Relaxed structures from a DFT study of a free-standing (011) film of 8 cation layers cut from polar orthorhombic (Pca21) HfO2; polar axis c, at +3% biaxial strain, bare, faces named by its polarization as cut

They can include metastable forms, forms that only their symmetry keeps from distorting, and reference structures, such as a clean host or a free molecule. Many lattices were held, and may come from another functional. Learned potentials proposed many of the starting structures, and made any amorphous part.

A bulk crystal (HfO2), relaxed in r2SCAN+rVV10 with the lattice of the film's plane held:
{"group": "Pc", "cell": {"a": 5.026, "b": 5.381, "c": 5.071, "beta": 92.96}, "sites": [["Hf", "2a", 0.2676, 0.2869, 0.7482], ["Hf", "2a", 0.7357, 0.2182, 0.2509], ["O", "2a", 0.0633, 0.3842, 0.1005], ["O", "2a", 0.4651, 0.0263, 0.9933], ["O", "2a", 0.5336, 0.4716, 0.4986], ["O", "2a", 0.9348, 0.1113, 0.6066]]}

A film (16 Hf and 32 O atoms), relaxed in r2SCAN+rVV10:
48
Lattice="5.3815 0 0 0 7.3217 0 0 0 26.7" pbc="T T F"
O 4.977 1.472 7.018
O 2.088 1.525 7.08
O 4.608 4.642 7.16
O 1.731 5.107 7.162
Hf 1.041 7.104 7.392
Hf 0.75 3.227 7.479
Hf 3.615 1.432 8.564
Hf 3.332 4.979 8.587
O 2.615 6.942 8.624
O 2.294 3.213 8.936
O 5.217 7.098 8.902
O 4.97 3.032 9.111
O 4.184 5.241 10.496
O 1.465 5.269 10.641
O 3.801 1.076 10.653
Hf 0.56 3.442 10.882
O 1.048 1.413 10.981
Hf 0.156 6.916 10.955
O 2.229 3.288 12.107
Hf 3.018 5.143 12.205
Hf 2.691 1.279 12.291
O 4.824 3.702 12.471
O 1.678 6.816 12.603
O 4.344 6.829 12.639
O 1.053 1.684 14.097
O 3.768 1.671 14.06
O 3.288 4.797 14.228
Hf 0.04 7.219 14.407
Hf 5.093 3.356 14.495
O 0.503 5.209 14.591
Hf 2.575 1.582 15.745
O 1.685 7.085 15.716
Hf 2.171 5.055 15.818
O 4.314 0.101 16.046
O 1.264 3.229 16.061
O 3.926 3.259 16.204
O 3.143 5.47 17.587
O 2.897 1.398 17.797
O 0.439 5.286 17.762
O 0.118 1.555 18.074
Hf 4.786 3.519 18.11
Hf 4.499 7.067 18.134
Hf 1.984 5.272 19.22
Hf 1.692 1.393 19.307
O 1.005 3.392 19.537
O 3.51 3.86 19.536
O 0.645 6.973 19.618
O 3.137 7.026 19.682

A film (16 Hf and 32 O atoms), relaxed in r2SCAN+rVV10:
48
Lattice="5.3815 0 0 0 7.3217 0 0 0 26.7" pbc="T T F"
O 2.569 1.533 7.021
O 2.569 5.194 7.021
O 0.136 1.533 7.064
O 0.136 5.194 7.064
Hf 1.459 3.363 7.418
Hf 1.459 7.024 7.418
Hf 4.073 1.533 8.451
Hf 4.073 5.194 8.451
O 2.983 3.363 8.724
O 2.983 7.024 8.724
O 0.133 3.363 8.911
O 0.133 7.024 8.912
O 4.351 1.534 10.567
O 4.351 5.194 10.567
O 1.495 1.533 10.753
O 1.495 5.194 10.753
Hf 0.505 3.363 10.97
Hf 0.505 7.024 10.97
Hf 3.061 1.533 12.131
Hf 3.061 5.194 12.131
O 2.062 3.363 12.355
O 2.062 7.024 12.355
O 4.585 3.363 12.508
O 4.585 7.024 12.508
O 3.465 1.533 14.192
O 3.465 5.193 14.192
O 0.606 1.532 14.346
O 0.606 5.193 14.346
Hf 4.99 3.362 14.569
Hf 4.99 7.023 14.569
Hf 2.165 1.533 15.73
Hf 2.165 5.193 15.73
O 1.175 3.363 15.947
O 1.175 7.024 15.947
O 3.701 3.361 16.134
O 3.701 7.022 16.134
O 2.54 1.531 17.789
O 2.54 5.192 17.788
O 5.073 1.531 17.976
O 5.073 5.192 17.976
Hf 3.983 3.362 18.249
Hf 3.983 7.022 18.249
Hf 1.216 1.531 19.283
Hf 1.216 5.192 19.283
O 2.54 3.361 19.637
O 2.54 7.022 19.637
O 0.107 3.362 19.679
O 0.107 7.022 19.679
